Relaxed surfaces of ZnSiP2 (I-42d)

Miller indices refer to the conventional cell with roughly a = 5.4 Å, c = 10.5 Å. A slab's termination, or an adsorbate's site, needn't be the most stable one. Unless it was free, the lattice is the bulk crystal's, which may come from another functional.

A (110) slab with H added as an adsorbate (1 H, 8 P, 4 Si and 4 Zn atoms, net moment 1 μB), relaxed in r2SCAN+rVV10 with the first 8 atoms held:
17
Lattice="6.4524 0 0 -1.9944 6.1365 0 0 0 19.7521" pbc="T T F"
P -0.972 5.298 5.406
P 3.332 2.415 5.709
Zn 2.999 0.101 6.156
Si 5.3 3.333 6.229
Zn -1.886 5.973 7.538
P 0.187 2.228 7.619
Si 2.316 3.008 7.612
P 2.333 5.261 7.779
P 3.33 2.189 9.487
Zn -0.91 2.976 9.602
P -0.825 5.332 9.586
Si 1.322 6.054 9.662
Zn 2.101 3.25 11.141
Si 4.467 6 11.392
P 0.163 2.089 11.519
P 2.287 5.499 11.622
H -0.63 2.439 12.637

A (110) slab with H added as an adsorbate (1 H, 8 P, 4 Si and 4 Zn atoms, net moment 1 μB), relaxed in r2SCAN+rVV10 with the first 8 atoms held:
17
Lattice="6.4524 0 0 -1.9944 6.1365 0 0 0 19.7521" pbc="T T F"
P -0.972 5.298 5.406
P 3.332 2.415 5.709
Zn 2.999 0.101 6.156
Si 5.3 3.333 6.229
Zn -1.886 5.973 7.538
P 0.187 2.228 7.619
Si 2.316 3.008 7.612
P 2.333 5.261 7.779
P 3.33 2.181 9.483
Zn -0.887 2.945 9.643
P -0.81 5.305 9.561
Si 1.324 6.043 9.663
Zn 2.14 3.263 11.175
Si -1.946 6.005 11.388
P 0.212 2.082 11.503
P 2.311 5.518 11.612
H -1.317 5.354 12.571

A (110) slab (8 P, 4 Si and 4 Zn atoms), relaxed in r2SCAN+rVV10 with the first 8 atoms held:
16
Lattice="6.4524 0 0 -1.9944 6.1365 0 0 0 19.7521" pbc="T T F"
P -0.972 5.298 5.406
P 3.332 2.415 5.709
Zn 2.999 0.101 6.156
Si 5.3 3.333 6.229
Zn -1.886 5.973 7.538
P 0.187 2.228 7.619
Si 2.316 3.008 7.612
P 2.333 5.261 7.779
P 3.331 2.194 9.472
P -0.811 5.296 9.629
Si 1.318 6.077 9.638
Zn -0.885 2.905 9.715
Si 6.298 0.262 11.022
Zn 1.998 3.168 11.09
P 2.336 5.482 11.54
P 0.027 2.228 11.846
